Relaxed structures: Imma MgB7(010) on I-42d CuInS2(101)

2 cells of MgB7(010) on 3 of CuInS2(101), with [101] along [1-3-1]; the film is strained by +4.0% and +1.9% in the plane and −0.8% along its normal. The learned potential PET-MAD placed the film on the substrate, for up to three pairs of terminations. DFT then relaxed up to 6 Å on each side of the interface, with the rest of the substrate held and the rest of the film rigid, and the same atoms of each slab alone.

The interface (224 B, 30 Cu, 30 In, 32 Mg and 60 S atoms), relaxed in r2SCAN+rVV10:
376
Lattice="8.2456 6.1944 0 -8.2456 6.1944 0 0 0 60.48" pbc="T T F"
S 1.465 2.058 7.64
S -1.284 8.253 7.64
S 4.213 8.253 7.64
Cu -0.006 0.662 8.276
Cu -2.754 6.857 8.276
Cu 2.743 6.857 8.276
Cu 0.31 3.42 8.928
Cu -2.439 9.614 8.928
Cu 3.059 9.614 8.928
S -4.255 5.568 9.107
S 1.242 5.568 9.107
S 6.739 5.568 9.107
In -5.601 7.635 9.688
In -0.104 7.635 9.688
In 5.393 7.635 9.688
S -1.273 3.237 10.471
S 4.224 3.237 10.471
S 1.476 9.432 10.471
In -2.747 5.154 11.056
In 2.75 5.154 11.056
In 0.001 11.348 11.056
S -6.851 7.053 11.795
S -1.354 7.053 11.795
S 4.143 7.053 11.795
Cu 0.013 2.629 12.278
Cu -2.736 8.823 12.278
Cu 2.762 8.823 12.278
S -4.282 4.486 12.889
S 1.215 4.486 12.889
S -1.534 10.68 12.889
Cu -5.497 6.339 13.505
Cu 0 6.339 13.505
Cu 5.497 6.339 13.505
S -1.374 1.927 13.978
S -4.123 8.122 13.978
S 1.374 8.122 13.978
In -2.748 3.852 14.737
In 2.748 3.852 14.737
In 0 10.046 14.737
S -6.712 5.705 15.353
S -1.215 5.705 15.353
S 4.282 5.705 15.353
In 0 1.364 15.968
In -2.748 7.559 15.968
In 2.748 7.559 15.968
S -4.123 3.289 16.727
S 1.374 3.289 16.727
S -1.374 9.483 16.727
Cu -5.497 5.071 17.2
Cu 0 5.071 17.2
Cu 5.497 5.071 17.2
S -4.282 6.925 17.816
S 1.215 6.925 17.816
S 6.712 6.925 17.816
Cu -2.748 2.584 18.431
Cu 2.748 2.584 18.431
Cu 0 8.778 18.431
S -1.374 4.367 18.904
S 4.123 4.367 18.904
S 1.374 10.561 18.904
In 0 0.097 19.663
In -2.748 6.291 19.663
In 2.749 6.291 19.663
S 1.534 1.95 20.279
S -1.215 8.144 20.279
S 4.282 8.144 20.279
In 0 3.803 20.895
In -2.748 9.998 20.895
In 2.748 9.998 20.895
S -4.123 5.728 21.653
S 1.374 5.728 21.653
S 6.871 5.728 21.653
Cu -5.497 7.51 22.126
Cu 0 7.51 22.126
Cu 5.497 7.51 22.126
S -1.534 3.17 22.742
S 3.963 3.17 22.742
S 1.215 9.364 22.742
Cu -2.748 5.023 23.358
Cu 2.748 5.023 23.358
Cu 0 11.217 23.358
S -6.871 6.806 23.831
S -1.374 6.806 23.831
S 4.123 6.806 23.831
In 0 2.536 24.589
In -2.748 8.73 24.589
In 2.748 8.73 24.589
S -3.963 4.389 25.205
S 1.534 4.389 25.205
S -1.215 10.584 25.205
In -5.497 6.243 25.821
In 0 6.243 25.821
In 5.497 6.243 25.821
S 1.389 8.148 26.545
S -1.404 2.001 26.553
S -4.117 8.162 26.615
Cu 2.711 3.709 27.084
Cu -2.772 3.77 27.094
Cu -0.009 9.905 27.065
S -7.101 5.625 27.609
S 4.054 5.509 27.661
S -1.651 5.689 27.664
Cu 2.9 7.457 28.108
Cu 0.036 1.336 28.218
Cu -2.828 7.545 28.475
S 1.338 3.077 28.79
S 4.1 9.246 28.777
S -1.142 9.071 28.902
In 5.834 4.95 29.31
In -5.369 5.121 29.297
In -0.043 5.003 29.38
S 1.695 6.704 29.884
S 6.871 7.066 30.015
S -4.403 7.224 30.187
In 0.149 8.378 31.022
In 4.828 8.345 31.152
S 4.628 4.304 31.333
S -2.322 4.529 31.329
S 1.389 10.712 31.334
In 1.861 2.948 31.351
Mg 2.949 6.093 31.998
Mg 7.87 6.097 31.978
Mg -5.167 6.241 32.245
Mg -0.263 4.668 32.811
B 0.772 1.609 33.162
B -2.914 4.644 33.187
B 5.17 4.58 33.164
B 0.595 7.819 33.186
B 1.911 4.579 33.427
B 4.036 7.751 33.353
B 1.882 10.817 33.4
B -4.197 7.772 33.711
B 2.31 7.782 33.837
B -4.629 4.61 33.888
B -3.578 3.114 33.991
B 3.566 4.631 33.988
B -3.549 6.141 34.02
B -6.955 6.243 34.027
B 4.64 6.155 33.98
B 1.254 6.276 33.962
B -5.91 7.771 33.972
B 1.259 9.277 34.023
B 1.297 3.076 34.099
B 6.364 5.592 34.133
B -3.59 9.328 34.086
B -0.425 0.606 34.197
B -0.417 2.538 34.212
B -0.463 6.799 34.214
B -0.482 8.742 34.232
B -1.869 9.857 34.197
B -1.868 3.668 34.265
B -1.868 5.632 34.266
B -4.557 3.67 35.448
B 2.248 6.802 35.438
B 2.248 8.694 35.447
B 2.261 2.516 35.537
B 3.69 3.712 35.53
B -4.553 5.581 35.459
B 3.682 5.634 35.481
B -5.984 6.772 35.493
B -7.704 6.223 35.649
B 0.548 6.237 35.645
B 5.399 6.179 35.62
B -0.547 1.556 35.699
B -2.851 3.128 35.661
B 0.544 3.057 35.694
B -1.777 4.643 35.746
B -2.849 6.163 35.678
B -0.542 7.747 35.724
B 0.54 9.259 35.656
B -2.843 9.351 35.682
B -1.764 10.86 35.682
B -0.038 4.648 36.34
B 5.984 7.748 36.311
B -0.04 10.847 36.316
B -2.27 7.753 36.354
B 1.117 7.749 36.549
B 1.116 1.539 36.57
B -3.432 4.638 36.562
B 4.833 4.673 36.565
Mg -1.149 3.102 37.439
Mg 2.028 4.643 37.432
Mg -1.149 6.201 37.438
Mg 7.097 6.201 37.438
Mg -4.331 7.726 37.436
Mg 3.914 7.726 37.436
Mg -1.149 9.296 37.439
Mg 2.028 10.837 37.432
B 1.091 1.565 38.298
B -3.397 4.636 38.298
B 4.848 4.636 38.298
B 1.091 7.76 38.298
B -0.035 4.644 38.547
B -2.267 7.755 38.543
B 5.979 7.755 38.543
B -0.035 10.838 38.547
B -0.542 1.552 39.168
B -2.835 3.138 39.217
B 0.535 3.066 39.215
B -1.763 4.653 39.168
B -7.702 6.235 39.21
B -2.851 6.161 39.206
B 0.544 6.235 39.21
B 5.395 6.161 39.206
B -0.542 7.746 39.168
B -2.835 9.332 39.217
B 0.535 9.26 39.215
B -1.763 10.847 39.168
B -5.999 6.793 39.349
B 2.247 6.793 39.349
B 2.251 2.514 39.355
B -4.553 3.687 39.359
B 3.692 3.687 39.359
B -4.553 5.604 39.35
B 3.692 5.604 39.35
B 2.251 8.709 39.355
B -0.43 0.59 40.686
B -0.428 2.507 40.693
B -1.876 3.698 40.696
B -1.875 5.612 40.686
B 6.37 5.612 40.686
B -0.43 6.784 40.686
B -0.428 8.701 40.693
B -1.876 9.893 40.696
B -3.578 3.138 40.835
B 1.275 3.062 40.835
B -6.957 6.235 40.828
B -3.59 6.162 40.827
B 1.289 6.235 40.828
B 4.656 6.162 40.827
B -3.578 9.332 40.835
B 1.275 9.257 40.835
B -4.666 4.649 40.875
B 3.58 4.649 40.875
B -5.886 7.751 40.875
B 2.36 7.751 40.875
B 1.855 4.659 41.501
B -4.158 7.74 41.496
B 4.088 7.74 41.496
B 1.855 10.853 41.501
B 0.725 1.539 41.746
B -3.032 4.663 41.747
B 5.214 4.663 41.747
B 0.725 7.733 41.746
Mg 2.974 3.104 42.605
Mg -0.209 4.629 42.603
Mg -5.272 6.199 42.607
Mg 2.974 6.199 42.607
Mg -2.095 7.74 42.599
Mg 6.151 7.74 42.599
Mg 2.974 9.298 42.605
Mg -0.209 10.823 42.603
B 0.726 1.539 43.465
B -3.032 4.662 43.466
B 5.214 4.662 43.466
B 0.726 7.734 43.465
B 1.856 4.658 43.711
B -4.158 7.741 43.714
B 4.088 7.741 43.714
B 1.856 10.852 43.711
B -4.665 4.649 44.336
B 3.581 4.649 44.336
B -5.885 7.75 44.336
B 2.36 7.75 44.336
B -3.579 3.138 44.377
B 1.272 3.064 44.373
B -6.958 6.235 44.384
B -3.588 6.163 44.383
B 1.287 6.235 44.384
B 4.658 6.163 44.383
B -3.579 9.332 44.377
B 1.272 9.258 44.373
B -0.43 0.59 44.526
B -0.43 2.507 44.518
B -1.876 3.696 44.517
B -1.872 5.612 44.523
B 6.373 5.612 44.523
B -0.43 6.784 44.526
B -0.43 8.701 44.518
B -1.876 9.89 44.517
B 2.248 2.515 45.854
B -4.553 3.687 45.854
B 3.693 3.687 45.854
B -4.551 5.604 45.86
B 3.694 5.604 45.86
B -5.999 6.795 45.864
B 2.247 6.795 45.864
B 2.248 8.71 45.854
B -0.543 1.552 46.043
B -2.834 3.138 45.995
B 0.533 3.065 45.995
B -1.763 4.654 46.042
B -7.701 6.235 46.002
B -2.848 6.16 46.002
B 0.545 6.235 46.002
B 5.397 6.16 46.002
B -0.543 7.746 46.043
B -2.834 9.332 45.995
B 0.533 9.259 45.995
B -1.763 10.848 46.042
B -0.035 4.643 46.664
B -2.268 7.756 46.669
B 5.978 7.756 46.669
B -0.035 10.837 46.664
B 1.091 1.565 46.914
B -3.398 4.636 46.914
B 4.848 4.636 46.914
B 1.091 7.76 46.914
Mg -1.149 3.102 47.774
Mg 2.028 4.643 47.767
Mg -1.149 6.201 47.773
Mg 7.097 6.201 47.773
Mg -4.331 7.726 47.771
Mg 3.914 7.726 47.771
Mg -1.149 9.296 47.774
Mg 2.028 10.837 47.767
B 1.099 1.558 48.634
B -3.404 4.647 48.635
B 4.842 4.647 48.635
B 1.1 7.752 48.634
B -0.034 4.65 48.836
B -2.266 7.748 48.835
B 5.98 7.748 48.835
B -0.034 10.844 48.836
B -0.527 1.553 49.469
B -2.843 3.135 49.513
B 0.546 3.076 49.52
B -1.763 4.649 49.484
B -7.703 6.231 49.528
B -2.845 6.158 49.527
B 0.543 6.231 49.528
B 5.401 6.158 49.527
B -0.527 7.747 49.469
B -2.843 9.33 49.513
B 0.546 9.27 49.52
B -1.763 10.843 49.484
B 2.257 2.514 49.675
B -4.561 3.683 49.662
B 3.685 3.683 49.662
B -4.561 5.611 49.676
B 3.684 5.611 49.676
B -5.992 6.786 49.684
B 2.254 6.786 49.684
B 2.257 8.708 49.675
B -0.419 0.566 50.979
B -0.421 2.531 50.973
B -1.856 3.682 50.994
B -1.854 5.612 50.999
B 6.391 5.612 50.999
B -0.419 6.76 50.979
B -0.421 8.725 50.973
B -1.856 9.877 50.994
B -3.579 3.135 51.147
B -3.579 9.33 51.147
B 1.271 3.057 51.178
B -6.962 6.245 51.19
B -3.582 6.15 51.181
B 1.283 6.245 51.19
B 4.664 6.15 51.181
B 1.271 9.252 51.178
B -4.62 4.659 51.271
B 3.625 4.659 51.271
B -5.909 7.724 51.259
B 2.337 7.724 51.259
B 1.91 4.677 51.574
B 1.91 10.871 51.574
B -4.225 7.712 51.735
B 4.021 7.712 51.735
B -3.014 4.631 51.926
B 5.231 4.631 51.926
B 0.701 1.565 51.993
B 0.701 7.76 51.993
Mg -2.08 1.572 52.354
Mg -2.08 7.766 52.354
Mg 2.945 3.057 52.902
Mg 2.945 9.251 52.902

The strained slab of Imma MgB7(010) alone (224 B and 32 Mg atoms), relaxed in r2SCAN+rVV10:
256
Lattice="8.2456 6.1944 0 -8.2456 6.1944 0 0 0 33.6" pbc="T T F"
Mg 1.355 3.172 5.922
Mg -6.887 6.129 5.922
Mg 1.359 6.129 5.922
Mg 1.354 9.367 5.922
B 0.68 1.552 7.413
B 0.68 7.746 7.413
B -3.034 4.649 7.65
B 5.212 4.649 7.65
B 1.886 4.649 7.686
B 1.886 10.844 7.686
B -4.259 7.746 7.847
B 3.987 7.746 7.847
B -4.683 4.649 8.119
B 3.563 4.65 8.119
B -5.937 7.746 8.141
B 2.309 7.746 8.141
B -3.608 3.126 8.204
B -3.608 6.172 8.208
B 4.638 6.172 8.208
B -3.608 9.32 8.204
B 1.256 3.057 8.252
B -6.99 6.241 8.254
B 1.256 6.241 8.254
B 1.256 9.252 8.252
B -0.473 0.584 8.401
B -0.472 2.521 8.4
B -1.842 3.656 8.393
B -1.842 5.641 8.395
B 6.404 5.641 8.395
B -0.473 6.778 8.401
B -0.473 8.715 8.4
B -1.842 9.851 8.393
B 2.237 2.514 9.693
B -4.577 3.69 9.685
B 3.668 3.69 9.685
B -4.577 5.606 9.688
B 3.669 5.607 9.688
B -6.009 6.784 9.695
B 2.236 6.784 9.695
B 2.237 8.708 9.693
B -0.563 1.553 9.907
B -2.86 3.128 9.859
B 0.518 3.07 9.861
B -1.775 4.647 9.909
B -7.728 6.23 9.864
B -2.86 6.166 9.862
B 0.518 6.23 9.864
B 5.386 6.166 9.862
B -0.563 7.747 9.907
B -2.861 9.322 9.859
B 0.518 9.264 9.861
B -1.775 10.842 9.909
B -0.058 4.648 10.53
B -2.281 7.747 10.525
B 5.964 7.747 10.525
B -0.058 10.842 10.53
B -3.437 4.644 10.741
B 4.809 4.644 10.741
B 1.105 1.555 10.758
B 1.105 7.749 10.758
Mg -1.166 3.098 11.636
Mg 2.011 4.639 11.629
Mg -1.166 6.198 11.635
Mg 7.08 6.198 11.635
Mg -4.348 7.723 11.633
Mg 3.897 7.723 11.633
Mg -1.166 9.293 11.636
Mg 2.011 10.834 11.629
B 1.074 1.562 12.495
B -3.414 4.633 12.495
B 4.832 4.633 12.495
B 1.074 7.756 12.495
B -0.052 4.64 12.744
B -2.284 7.752 12.74
B 5.962 7.752 12.74
B -0.052 10.835 12.744
B -0.559 1.548 13.365
B -2.852 3.134 13.414
B 0.518 3.062 13.412
B -1.78 4.65 13.365
B -7.719 6.232 13.407
B -2.867 6.158 13.403
B 0.527 6.232 13.407
B 5.378 6.158 13.403
B -0.559 7.743 13.365
B -2.852 9.329 13.414
B 0.518 9.257 13.412
B -1.78 10.844 13.365
B -4.57 5.601 13.547
B 3.676 5.601 13.547
B -6.016 6.79 13.546
B 2.23 6.79 13.546
B 2.234 2.511 13.552
B -4.57 3.683 13.556
B 3.675 3.683 13.556
B 2.234 8.706 13.552
B -0.447 0.587 14.883
B -0.445 2.503 14.89
B -1.893 3.695 14.893
B -1.892 5.609 14.883
B 6.353 5.609 14.883
B -0.447 6.781 14.883
B -0.445 8.698 14.89
B -1.893 9.889 14.893
B -3.595 3.134 15.032
B 1.258 3.059 15.032
B -6.974 6.232 15.025
B -3.607 6.159 15.024
B 1.272 6.232 15.025
B 4.639 6.159 15.024
B -3.595 9.329 15.032
B 1.258 9.254 15.032
B -4.683 4.646 15.072
B 3.563 4.646 15.072
B -5.903 7.747 15.072
B 2.343 7.747 15.072
B 1.838 4.656 15.698
B -4.175 7.737 15.693
B 4.071 7.737 15.693
B 1.838 10.85 15.698
B 0.708 1.536 15.944
B -3.049 4.659 15.944
B 5.197 4.659 15.944
B 0.708 7.73 15.944
Mg 2.957 3.101 16.802
Mg -0.226 4.626 16.8
Mg -5.289 6.196 16.804
Mg 2.957 6.196 16.804
Mg -2.111 7.737 16.796
Mg 6.134 7.737 16.796
Mg 2.957 9.295 16.802
Mg -0.226 10.82 16.8
B 0.709 1.536 17.662
B -3.049 4.659 17.663
B 5.197 4.659 17.663
B 0.709 7.73 17.662
B 1.839 4.655 17.908
B -4.175 7.737 17.911
B 4.071 7.737 17.911
B 1.839 10.849 17.908
B -4.682 4.646 18.533
B 3.564 4.646 18.533
B -5.902 7.747 18.533
B 2.343 7.747 18.533
B -3.596 3.135 18.574
B 1.255 3.061 18.57
B -6.975 6.231 18.581
B -3.605 6.16 18.58
B 1.27 6.231 18.581
B 4.641 6.16 18.58
B -3.596 9.329 18.574
B 1.255 9.255 18.57
B -0.447 0.586 18.723
B -0.447 2.503 18.715
B -1.893 3.693 18.714
B -1.889 5.609 18.72
B 6.356 5.609 18.72
B -0.447 6.781 18.723
B -0.447 8.698 18.715
B -1.893 9.887 18.714
B 2.231 2.512 20.051
B -4.57 3.684 20.051
B 3.676 3.684 20.051
B -4.568 5.601 20.057
B 3.677 5.601 20.057
B -6.016 6.792 20.061
B 2.23 6.792 20.061
B 2.231 8.706 20.051
B -0.56 1.549 20.24
B -2.851 3.135 20.192
B 0.516 3.062 20.192
B -1.78 4.65 20.239
B -7.718 6.231 20.2
B -2.865 6.156 20.199
B 0.528 6.231 20.2
B 5.38 6.156 20.199
B -0.56 7.743 20.24
B -2.851 9.329 20.192
B 0.516 9.256 20.192
B -1.78 10.845 20.239
B -0.052 4.639 20.861
B -2.285 7.753 20.866
B 5.961 7.753 20.866
B -0.052 10.834 20.861
B 1.074 1.562 21.111
B -3.414 4.633 21.111
B 4.831 4.633 21.111
B 1.074 7.757 21.111
Mg -1.166 3.098 21.971
Mg 2.011 4.639 21.964
Mg -1.166 6.198 21.97
Mg 7.08 6.198 21.97
Mg -4.348 7.723 21.968
Mg 3.897 7.723 21.968
Mg -1.166 9.293 21.971
Mg 2.011 10.834 21.964
B 1.083 1.554 22.831
B -3.421 4.644 22.832
B 4.825 4.644 22.832
B 1.083 7.749 22.831
B -0.051 4.647 23.033
B -2.283 7.745 23.032
B 5.963 7.745 23.032
B -0.051 10.841 23.033
B -0.544 1.549 23.666
B -2.86 3.132 23.71
B 0.529 3.073 23.718
B -1.78 4.646 23.681
B -7.72 6.228 23.725
B -2.862 6.155 23.724
B 0.526 6.228 23.725
B 5.384 6.155 23.724
B -0.544 7.744 23.666
B -2.86 9.326 23.71
B 0.529 9.267 23.718
B -1.78 10.84 23.681
B 2.24 2.51 23.872
B -4.577 3.68 23.859
B 3.668 3.68 23.859
B -4.578 5.608 23.873
B 3.667 5.608 23.873
B -6.008 6.783 23.881
B 2.237 6.783 23.881
B 2.24 8.705 23.872
B -0.436 0.562 25.176
B -0.438 2.527 25.17
B -1.873 3.679 25.191
B -1.871 5.609 25.196
B 6.374 5.609 25.196
B -0.436 6.757 25.176
B -0.438 8.722 25.17
B -1.873 9.874 25.191
B -3.595 3.132 25.344
B -3.595 9.327 25.344
B 1.254 3.054 25.375
B -3.599 6.147 25.379
B 4.647 6.147 25.379
B -6.979 6.241 25.387
B 1.266 6.241 25.387
B 1.254 9.248 25.375
B -4.637 4.656 25.468
B 3.608 4.656 25.468
B -5.926 7.721 25.456
B 2.32 7.721 25.456
B 1.893 4.674 25.771
B 1.893 10.868 25.771
B -4.242 7.709 25.932
B 4.004 7.709 25.932
B -3.031 4.628 26.123
B 5.215 4.628 26.123
B 0.684 1.562 26.191
B 0.684 7.757 26.191
Mg -2.096 7.763 26.551
Mg 6.149 7.763 26.551
Mg 2.928 3.054 27.099
Mg 2.928 9.248 27.099

The interface (224 B, 30 Cu, 30 In, 32 Mg and 60 S atoms), relaxed in r2SCAN+rVV10:
376
Lattice="8.2456 6.1944 0 -8.2456 6.1944 0 0 0 60.48" pbc="T T F"
S -4.144 5.666 7.722
S 1.353 5.666 7.722
S 6.85 5.666 7.722
S -1.138 3.288 8.922
S 4.359 3.288 8.922
S 1.611 9.483 8.922
In -5.107 7.411 9.006
In 0.39 7.411 9.006
In 5.887 7.411 9.006
In -2.731 5.019 9.587
In 2.766 5.019 9.587
In 0.017 11.214 9.587
S -6.98 7.021 10.504
S -1.483 7.021 10.504
S 4.014 7.021 10.504
Cu -0.102 2.672 10.862
Cu -2.851 8.867 10.862
Cu 2.646 8.867 10.862
S -4.26 4.461 11.506
S 1.237 4.461 11.506
S -1.512 10.655 11.506
Cu -5.479 6.309 12.108
Cu 0.018 6.309 12.108
Cu 5.515 6.309 12.108
S -1.388 1.922 12.618
S -4.137 8.117 12.618
S 1.36 8.117 12.618
In -2.748 3.852 13.366
In 2.748 3.852 13.366
In 0 10.046 13.366
S -6.712 5.705 13.982
S -1.215 5.705 13.982
S 4.282 5.705 13.982
In 0 1.364 14.597
In -2.748 7.559 14.597
In 2.748 7.559 14.597
S -4.123 3.289 15.356
S 1.374 3.289 15.356
S -1.374 9.483 15.356
Cu -5.497 5.071 15.829
Cu 0 5.071 15.829
Cu 5.497 5.071 15.829
S -4.282 6.925 16.445
S 1.215 6.925 16.445
S 6.712 6.925 16.445
Cu -2.748 2.584 17.061
Cu 2.748 2.584 17.061
Cu 0 8.778 17.061
S -1.374 4.367 17.533
S 4.123 4.367 17.533
S 1.374 10.561 17.533
In 0 0.097 18.292
In -2.748 6.291 18.292
In 2.749 6.291 18.292
S 1.534 1.95 18.908
S -1.215 8.144 18.908
S 4.282 8.144 18.908
In 0 3.803 19.524
In -2.748 9.998 19.524
In 2.748 9.998 19.524
S -4.123 5.728 20.282
S 1.374 5.728 20.282
S 6.871 5.728 20.282
Cu -5.497 7.51 20.755
Cu 0 7.51 20.755
Cu 5.497 7.51 20.755
S -1.534 3.17 21.371
S 3.963 3.17 21.371
S 1.215 9.364 21.371
Cu -2.748 5.023 21.987
Cu 2.748 5.023 21.987
Cu 0 11.217 21.987
S -6.871 6.806 22.46
S -1.374 6.806 22.46
S 4.123 6.806 22.46
In 0 2.536 23.218
In -2.748 8.73 23.218
In 2.748 8.73 23.218
S -3.963 4.389 23.834
S 1.534 4.389 23.834
S -1.215 10.584 23.834
In -5.497 6.243 24.45
In 0 6.243 24.45
In 5.497 6.243 24.45
S -1.374 1.972 25.209
S -4.123 8.167 25.209
S 1.374 8.167 25.209
Cu -2.748 3.755 25.682
Cu 2.748 3.755 25.682
Cu 0 9.95 25.682
S -7.031 5.609 26.297
S -1.534 5.609 26.297
S 3.963 5.609 26.297
Cu -0.015 1.27 26.948
Cu 2.792 7.471 26.897
Cu -2.793 7.435 26.957
S -1.422 9.248 27.308
S 1.374 3.033 27.434
S 4.136 9.274 27.411
In -5.455 5.046 28.11
In 0.057 4.985 28.091
In 5.324 4.844 28.319
S 6.962 6.783 28.7
S 1.617 6.788 28.807
S -4.139 7.032 28.834
In 0.007 8.711 29.208
In 3.1 3.373 29.32
In -2.737 2.414 29.378
S 1.232 10.728 29.949
S -1.452 4.449 30.148
Cu -2.475 6.517 30.2
S -2.169 10.689 30.843
Cu 7.7 5.951 31.005
S -0.766 7.591 31.246
S 3.777 8.315 31.192
S 0.631 1.681 31.282
Mg -5.344 6.969 31.427
Cu -5.386 4.332 31.466
Mg 1.806 6.529 31.487
Cu -2.865 8.623 31.624
Cu -0.172 3.722 31.831
Cu 2.985 3.725 31.877
Mg -3.247 5.279 32.681
Mg 4.93 5.457 32.679
B -4.227 8.39 33.129
B 4.032 8.381 33.094
B -0.5 11.521 33.125
B -0.483 5.274 33.244
B 0.747 2.087 33.252
B -5.427 5.313 33.308
B 2.76 5.281 33.304
B 0.676 8.389 33.512
B 2.39 8.387 33.811
B 1.147 11.51 33.812
B 2.373 2.187 33.864
B -4.809 3.715 33.937
B 0.083 3.805 33.938
B 1.148 5.318 33.904
B 3.418 6.879 33.935
B 0.063 9.988 33.897
B 0.088 0.638 33.973
B 3.426 3.691 33.976
B 0.076 6.813 33.983
B -4.804 6.874 33.97
B -3.086 3.158 34.116
B 6.618 6.28 34.144
B -3.078 7.416 34.149
B 5.167 7.424 34.123
B -3.069 9.366 34.138
B -1.643 10.523 34.138
B -1.65 4.312 34.183
B -1.646 6.265 34.16
B 2.469 3.136 35.423
B 1.047 4.303 35.417
B -7.207 6.246 35.419
B 1.033 6.25 35.444
B -5.773 7.426 35.43
B 2.464 7.434 35.403
B 2.461 9.345 35.386
B 1.036 10.534 35.374
B -0.667 0.605 35.603
B -4.071 3.701 35.574
B -0.664 3.732 35.594
B 4.179 3.718 35.593
B 6.5 5.294 35.649
B -0.676 6.793 35.614
B -4.069 6.878 35.607
B 4.173 6.87 35.579
B -2.971 8.39 35.64
B 5.259 8.385 35.625
B -0.671 9.974 35.572
B -1.762 5.283 35.664
B -1.262 2.184 36.258
B -3.485 5.283 36.26
B 4.764 5.291 36.251
B -1.255 8.387 36.256
B -0.103 5.265 36.484
B -4.632 8.388 36.49
B 3.601 8.386 36.478
B -0.099 11.473 36.482
Mg 0.808 2.165 37.361
Mg -2.375 3.735 37.365
Mg -5.552 5.276 37.357
Mg 2.693 5.276 37.357
Mg -2.375 6.835 37.363
Mg 5.87 6.835 37.363
Mg 0.808 8.359 37.361
Mg -2.375 9.929 37.365
B -0.127 5.27 38.223
B -4.615 8.393 38.224
B 3.631 8.393 38.224
B -0.127 11.464 38.223
B -1.257 2.194 38.468
B -3.489 5.277 38.472
B 4.757 5.277 38.472
B -1.257 8.389 38.468
B -0.673 0.6 39.131
B -4.059 3.699 39.14
B 4.187 3.699 39.14
B -0.688 3.771 39.142
B -1.761 5.287 39.093
B 6.484 5.287 39.093
B -0.673 6.794 39.131
B -4.068 6.868 39.135
B 4.178 6.868 39.135
B -2.982 8.38 39.094
B 5.264 8.38 39.094
B -0.689 9.965 39.142
B 2.471 3.148 39.281
B 1.029 4.32 39.284
B -7.216 6.237 39.276
B 1.029 6.237 39.276
B -5.771 7.427 39.275
B 2.475 7.427 39.275
B 2.471 9.342 39.281
B 1.03 10.515 39.284
B -3.095 3.14 40.618
B -1.648 4.332 40.621
B -1.649 6.246 40.612
B 6.597 6.246 40.612
B -3.094 7.418 40.612
B 5.152 7.418 40.612
B -3.095 9.335 40.618
B -1.648 10.526 40.621
B 0.066 0.601 40.753
B 2.362 2.19 40.8
B -4.798 3.696 40.76
B 3.447 3.696 40.76
B 0.054 3.771 40.76
B 1.142 5.282 40.801
B 0.066 6.796 40.753
B -4.813 6.869 40.753
B 3.433 6.869 40.753
B 2.362 8.384 40.8
B 0.054 9.965 40.76
B 1.142 11.477 40.801
B 0.634 2.179 41.422
B -5.379 5.292 41.427
B 2.867 5.292 41.427
B 0.634 8.373 41.422
B -0.492 5.296 41.672
B -4.249 8.367 41.672
B 3.997 8.367 41.672
B -0.492 11.491 41.672
Mg -1.429 2.179 42.525
Mg 1.748 3.737 42.531
Mg -3.315 5.262 42.529
Mg 4.931 5.262 42.529
Mg -6.497 6.832 42.532
Mg 1.748 6.832 42.532
Mg -1.429 8.373 42.525
Mg 1.748 9.932 42.531
B -0.492 5.296 43.391
B -4.249 8.367 43.391
B 3.996 8.367 43.391
B -0.492 11.49 43.391
B 0.634 2.18 43.64
B -5.38 5.292 43.636
B 2.866 5.292 43.636
B 0.634 8.374 43.64
B 0.064 0.602 44.308
B 2.362 2.189 44.261
B -4.796 3.697 44.299
B 3.45 3.697 44.299
B 0.055 3.771 44.303
B 1.141 5.282 44.262
B 0.064 6.796 44.308
B -4.811 6.868 44.31
B 3.434 6.868 44.31
B 2.362 8.384 44.261
B 0.055 9.966 44.303
B 1.141 11.477 44.262
B -3.094 3.14 44.444
B -1.648 4.33 44.442
B -1.651 6.245 44.449
B 6.594 6.245 44.449
B -3.094 9.335 44.444
B -1.648 10.524 44.442
B -3.093 7.417 44.452
B 5.152 7.417 44.452
B 2.474 3.149 45.78
B 1.029 4.32 45.78
B -7.218 6.237 45.786
B 1.027 6.237 45.786
B -5.771 7.429 45.789
B 2.475 7.429 45.789
B 2.474 9.343 45.78
B 1.029 10.515 45.78
B -0.676 0.599 45.928
B -4.057 3.698 45.92
B 4.189 3.698 45.92
B -0.69 3.771 45.921
B -0.676 6.793 45.928
B -4.069 6.868 45.928
B 4.177 6.868 45.928
B -0.69 9.966 45.921
B -1.761 5.287 45.968
B 6.485 5.287 45.968
B -2.981 8.38 45.969
B 5.265 8.38 45.969
B -1.256 2.195 46.595
B -3.489 5.276 46.59
B 4.757 5.276 46.59
B -1.256 8.39 46.595
B -0.126 5.27 46.84
B -4.615 8.393 46.84
B 3.631 8.393 46.84
B -0.126 11.464 46.84
Mg 0.808 2.165 47.697
Mg -2.375 3.735 47.7
Mg -5.552 5.276 47.693
Mg 2.693 5.276 47.693
Mg -2.375 6.835 47.699
Mg 5.87 6.835 47.699
Mg 0.808 8.359 47.697
Mg -2.375 9.929 47.7
B -0.12 5.28 48.56
B -4.623 8.385 48.56
B 3.622 8.385 48.56
B -0.12 11.475 48.56
B -1.258 2.188 48.761
B -3.49 5.284 48.762
B 4.755 5.283 48.762
B -1.258 8.382 48.761
B -4.07 3.71 49.446
B 4.176 3.71 49.446
B -0.68 3.769 49.439
B -1.761 5.282 49.409
B 6.485 5.282 49.409
B -2.997 8.38 49.394
B 5.249 8.38 49.394
B -0.681 9.963 49.439
B -0.679 0.597 49.452
B -0.679 6.792 49.452
B -4.067 6.864 49.453
B 4.179 6.864 49.453
B 2.465 3.147 49.6
B 1.037 4.317 49.587
B -7.208 6.245 49.601
B 1.038 6.245 49.601
B -5.778 7.419 49.61
B 2.468 7.419 49.61
B 2.465 9.341 49.6
B 1.037 10.511 49.587
B -3.103 3.164 50.899
B -1.668 4.316 50.92
B -1.67 6.245 50.925
B 6.576 6.245 50.925
B -3.105 7.393 50.904
B 5.14 7.393 50.904
B -3.103 9.359 50.899
B -1.668 10.51 50.92
B 0.058 0.589 51.107
B -4.795 3.691 51.104
B 3.451 3.691 51.104
B 0.055 3.769 51.073
B 0.058 6.784 51.107
B -4.807 6.878 51.116
B 3.438 6.878 51.116
B 0.055 9.963 51.073
B 2.385 2.163 51.185
B 1.096 5.292 51.196
B 2.385 8.357 51.185
B 1.096 11.487 51.196
B -5.434 5.311 51.5
B 2.812 5.311 51.5
B 0.701 2.151 51.66
B 0.701 8.345 51.66
B -0.51 5.264 51.852
B -4.225 8.393 51.919
B 4.021 8.393 51.919
B -0.51 11.459 51.852
Mg -1.444 2.205 52.279
Mg -1.444 8.4 52.279
Mg 1.776 3.69 52.828
Mg 1.776 9.885 52.828
